Relaxed structures: R-3m Bi(0001) on Fm-3m DyH2(111)

9 cells of Bi(0001) on 13 of DyH2(111), with [11-20] along [3-41]; the film is strained by −2.9% and −2.9% in the plane and +4.4% along its normal. The learned potential PET-MAD placed the film on the substrate, for up to three pairs of terminations. DFT then relaxed up to 6 Å on each side of the interface, with the rest of the substrate held and the rest of the film rigid, and the same atoms of each slab alone.

The interface (Bi54Dy52H104), relaxed in r2SCAN+rVV10:
210
Lattice="-3.6545 12.6596 0 -9.1363 -9.4947 0 0 0 36" pbc="T T F"
H -9.142 -7.381 6.524
H -7.315 -4.216 6.524
H -9.142 -1.051 6.524
H -5.488 -1.051 6.524
H -1.833 -1.051 6.524
H -10.97 2.114 6.524
H -7.315 2.114 6.524
H -3.661 2.114 6.524
H -9.142 5.278 6.524
H -5.488 5.279 6.524
H -1.833 5.278 6.524
H -7.315 8.443 6.524
H -3.661 8.443 6.524
Dy -7.316 -6.333 7.455
Dy -9.143 -3.168 7.455
Dy -5.489 -3.168 7.455
Dy -10.971 -0.003 7.455
Dy -7.316 -0.003 7.455
Dy -3.662 -0.003 7.455
Dy -0.007 -0.003 7.455
Dy -9.143 3.161 7.455
Dy -5.489 3.161 7.455
Dy -1.834 3.161 7.455
Dy -7.316 6.326 7.455
Dy -3.662 6.326 7.455
Dy -5.489 9.491 7.455
H -9.148 -5.278 8.136
H -5.493 -5.278 8.136
H -10.975 -2.113 8.136
H -7.321 -2.113 8.136
H -3.666 -2.113 8.136
H -9.148 1.052 8.136
H -5.493 1.052 8.136
H -1.839 1.052 8.136
H -10.975 4.217 8.136
H -7.321 4.217 8.136
H -3.666 4.217 8.136
H -5.493 7.382 8.136
H -3.666 10.547 8.136
H -7.317 -6.331 9.644
H -9.145 -3.166 9.644
H -5.49 -3.166 9.644
H -10.972 -0.001 9.644
H -7.317 -0.001 9.644
H -3.663 -0.001 9.644
H -0.009 -0.001 9.644
H -9.145 3.164 9.644
H -5.49 3.164 9.644
H -1.836 3.164 9.644
H -7.317 6.329 9.644
H -3.663 6.329 9.644
H -5.49 9.493 9.644
Dy -9.143 -5.278 10.423
Dy -5.488 -5.278 10.423
Dy -10.97 -2.113 10.423
Dy -7.316 -2.113 10.423
Dy -3.661 -2.113 10.423
Dy -9.143 1.051 10.423
Dy -5.488 1.052 10.423
Dy -1.834 1.051 10.423
Dy -10.97 4.216 10.423
Dy -7.316 4.216 10.423
Dy -3.661 4.216 10.423
Dy -5.489 7.381 10.423
Dy -3.661 10.546 10.423
H -9.144 -7.386 11.171
H -7.317 -4.221 11.171
H -9.144 -1.056 11.171
H -5.49 -1.056 11.171
H -1.835 -1.056 11.171
H -10.972 2.109 11.171
H -7.317 2.109 11.171
H -3.663 2.109 11.171
H -9.144 5.274 11.171
H -5.49 5.274 11.171
H -1.835 5.274 11.171
H -7.317 8.439 11.171
H -3.663 8.439 11.171
H -5.488 -5.278 12.644
H -10.968 -2.108 12.646
H -7.312 -2.103 12.645
H -3.656 -2.101 12.64
H -9.139 1.049 12.647
H -5.488 1.062 12.647
H -1.838 1.057 12.645
H -10.967 4.213 12.647
H -7.323 4.217 12.647
H -3.669 4.221 12.645
H -5.498 7.385 12.64
H -3.658 10.542 12.641
H -9.144 -5.275 12.666
Dy -9.138 -7.416 13.369
Dy -7.292 -4.2 13.367
Dy -9.139 -1.057 13.394
Dy -1.828 -1.054 13.398
Dy -5.485 -1.046 13.395
Dy -10.963 2.104 13.398
Dy -7.316 2.111 13.4
Dy -3.663 2.115 13.394
Dy -9.145 5.276 13.393
Dy -5.499 5.274 13.396
Dy -1.864 5.288 13.371
Dy -7.32 8.445 13.396
Dy -3.665 8.435 13.398
H -5.488 9.495 14.125
H -7.321 -6.318 14.168
H -9.148 -3.176 14.173
H -5.49 -3.152 14.156
H -10.966 -0.01 14.152
H -7.316 0.001 14.2
H -3.653 0.008 14.156
H -12.784 3.161 14.16
H -9.14 3.168 14.198
H -5.487 3.164 14.199
H -1.821 3.164 14.168
H -7.324 6.334 14.155
H -3.669 6.324 14.159
H -9.118 -7.439 15.637
H -7.281 -4.168 15.632
H -9.151 -1.06 15.636
H -5.499 -1.02 15.638
H -1.814 -1.048 15.637
H -10.94 2.109 15.641
H -7.317 2.116 15.644
H -3.654 2.11 15.634
H -9.144 5.29 15.634
H -5.509 5.256 15.638
H -1.896 5.283 15.635
H -3.67 8.423 15.635
H -7.328 8.46 15.634
H -9.145 -5.273 15.667
Dy -5.509 -3.117 16.346
Dy -10.976 -0.007 16.348
Dy -5.491 9.498 16.326
Dy -7.302 -6.299 16.352
Dy -9.169 -3.166 16.359
Dy -7.328 0.023 16.387
Dy -3.653 0.005 16.355
Dy -1.824 3.145 16.351
Dy -12.753 3.162 16.355
Dy -9.123 3.172 16.387
Dy -5.498 3.153 16.387
Dy -7.322 6.346 16.351
Dy -3.689 6.294 16.351
H -5.493 -5.213 16.892
H -11.017 -2.141 16.901
H -7.377 -2.09 16.891
H -1.78 1.034 16.915
H -3.644 4.162 16.917
H -10.928 4.271 16.912
H -3.647 -2.097 17.021
H -5.477 1.038 17.009
H -9.173 1.059 17.009
H -7.305 4.251 17.01
H -5.503 7.397 17.021
H -3.66 10.532 17.026
Bi -9.165 -5.298 18.854
Bi -6.041 -2.068 19.408
Bi -10.383 -0.959 19.41
Bi -3.19 1.041 19.413
Bi -7.348 2.101 19.371
Bi -11.601 3.072 19.438
Bi -4.372 5.334 19.428
Bi -8.469 6.283 19.408
Bi -5.521 9.512 19.541
Bi -8.594 -2.912 20.827
Bi -7.372 -6.969 20.882
Bi -2.402 3.548 20.9
Bi -1.275 -0.654 21.147
Bi -6.734 4.526 21.148
Bi -4.297 -3.881 21.158
Bi -5.564 0.367 21.156
Bi -9.746 1.429 21.165
Bi -3.674 7.768 21.159
Bi -6.738 -4.55 23.598
Bi -3.685 -1.386 23.58
Bi -7.96 -0.362 23.586
Bi -0.637 1.796 23.591
Bi -4.857 2.848 23.567
Bi -9.197 3.925 23.571
Bi -1.853 5.998 23.595
Bi -6.117 7.058 23.575
Bi -3.082 10.231 23.576
Bi -9.166 -5.243 25.268
Bi -6.12 -2.079 25.268
Bi -10.384 -1.024 25.268
Bi -3.075 1.086 25.268
Bi -7.338 2.141 25.268
Bi -11.602 3.196 25.268
Bi -4.293 5.306 25.268
Bi -8.557 6.361 25.268
Bi -5.511 9.526 25.268
Bi -7.345 -6.99 27.886
Bi -4.299 -3.825 27.886
Bi -8.563 -2.77 27.886
Bi -1.254 -0.66 27.886
Bi -5.517 0.395 27.886
Bi -9.781 1.45 27.886
Bi -2.472 3.56 27.886
Bi -6.735 4.615 27.886
Bi -3.69 7.78 27.886
Bi -6.735 -4.529 29.551
Bi -3.689 -1.365 29.551
Bi -7.953 -0.31 29.551
Bi -0.644 1.8 29.551
Bi -4.907 2.855 29.551
Bi -9.171 3.91 29.551
Bi -1.862 6.02 29.551
Bi -6.125 7.075 29.551
Bi -3.08 10.24 29.551

The strained slab of R-3m Bi(0001) alone (Bi54), relaxed in r2SCAN+rVV10:
54
Lattice="-3.6545 12.6596 0 -9.1363 -9.4947 0 0 0 24" pbc="T T F"
Bi -9.185 -5.252 6.884
Bi -6.14 -2.087 6.884
Bi -10.403 -1.032 6.884
Bi -3.094 1.078 6.884
Bi -7.358 2.133 6.884
Bi -11.621 3.188 6.884
Bi -4.312 5.298 6.884
Bi -8.576 6.353 6.884
Bi -5.531 9.518 6.884
Bi -7.357 -7.011 8.552
Bi -4.312 -3.846 8.552
Bi -8.575 -2.791 8.552
Bi -1.266 -0.681 8.552
Bi -5.53 0.374 8.552
Bi -9.793 1.429 8.552
Bi -2.484 3.539 8.552
Bi -6.748 4.594 8.552
Bi -3.702 7.759 8.552
Bi -6.749 -4.556 11.177
Bi -3.703 -1.391 11.177
Bi -7.967 -0.336 11.177
Bi -0.658 1.774 11.177
Bi -4.921 2.829 11.177
Bi -9.185 3.884 11.177
Bi -1.876 5.994 11.177
Bi -6.14 7.049 11.177
Bi -3.094 10.214 11.177
Bi -9.184 -5.259 12.834
Bi -6.139 -2.094 12.834
Bi -10.402 -1.039 12.834
Bi -3.093 1.071 12.834
Bi -7.357 2.126 12.834
Bi -11.621 3.181 12.834
Bi -4.312 5.291 12.834
Bi -8.575 6.346 12.834
Bi -5.53 9.511 12.834
Bi -7.363 -7.005 15.452
Bi -4.318 -3.84 15.452
Bi -8.581 -2.785 15.452
Bi -1.272 -0.675 15.452
Bi -5.536 0.38 15.452
Bi -9.799 1.434 15.452
Bi -2.49 3.544 15.452
Bi -6.754 4.599 15.452
Bi -3.708 7.764 15.452
Bi -6.753 -4.545 17.116
Bi -3.708 -1.38 17.116
Bi -7.971 -0.325 17.116
Bi -0.662 1.785 17.116
Bi -4.926 2.84 17.116
Bi -9.189 3.895 17.116
Bi -1.88 6.005 17.116
Bi -6.144 7.06 17.116
Bi -3.099 10.225 17.116
